Relaxed point defects in WCoIr2 (Cmcm)

Each is one defect in a periodic cell, named by the atoms that it adds and removes. Nearby atoms may have rearranged, and its site needn't be the most stable one. Unless it was free, the lattice is the bulk crystal's, which may come from another functional.

One Co vacancy (Co15Ir32W16, net moment 2.5 μB), relaxed in r2SCAN:
63
Lattice="-5.4252 0 -8.6253 5.4252 0 -8.6253 5.4252 -9.3584 0" pbc="T T T"
W 2.71 -7.767 -14.018
Co 5.425 -7.813 -14.026
Ir 1.38 -5.506 -14.012
Ir 4.047 -5.523 -14.011
W 0 -3.085 -14.006
Co 2.709 -3.131 -14.02
Ir -1.335 -0.832 -14.022
Ir 1.335 -0.832 -14.022
Ir 4.094 -8.517 -11.868
Ir 6.757 -8.517 -11.868
W 5.425 -6.271 -11.856
Co 2.713 -6.222 -11.86
Ir 4.049 -3.834 -11.878
W 2.713 -1.584 -11.86
Co 0 -1.542 -11.87
Ir 1.376 -3.834 -11.841
Co 0 -7.813 -9.693
W 2.715 -7.767 -9.701
Co 5.425 -7.818 -9.691
W 8.135 -7.767 -9.701
Ir -1.379 -5.523 -9.709
Ir 1.379 -5.523 -9.709
Ir 4.045 -5.506 -9.708
Ir 6.805 -5.506 -9.708
Co -2.716 -3.131 -9.7
Co 2.716 -3.131 -9.7
W 5.425 -3.085 -9.713
Ir -1.329 -0.853 -9.707
Ir 1.329 -0.853 -9.707
Ir -4.09 -0.832 -9.697
Ir 4.09 -0.832 -9.697
W 0 -3.039 -9.639
Ir 1.336 -8.53 -7.547
Ir 4.097 -8.533 -7.547
Ir 6.754 -8.533 -7.547
Ir 9.515 -8.53 -7.547
W 0 -6.282 -7.547
W 5.425 -6.267 -7.547
Co 2.719 -6.235 -7.547
Co 8.131 -6.235 -7.547
Ir -1.397 -3.88 -7.547
Ir 1.397 -3.88 -7.547
Ir 4.049 -3.839 -7.547
Ir 6.802 -3.839 -7.547
W -2.65 -1.602 -7.547
W 2.65 -1.602 -7.547
Co 5.425 -1.555 -7.547
W 0 -3.039 -5.455
W 2.715 -7.767 -5.393
Co 5.425 -7.818 -5.403
Ir 1.379 -5.523 -5.385
Ir 4.045 -5.506 -5.387
Co 2.716 -3.131 -5.395
Ir -1.329 -0.853 -5.388
Ir 1.329 -0.853 -5.388
Ir 1.376 -3.834 -3.253
Ir 4.094 -8.517 -3.226
Ir 6.757 -8.517 -3.226
W 5.425 -6.271 -3.238
Co 2.713 -6.222 -3.234
Ir 4.049 -3.834 -3.216
W 2.713 -1.584 -3.234
Co 0 -1.542 -3.225
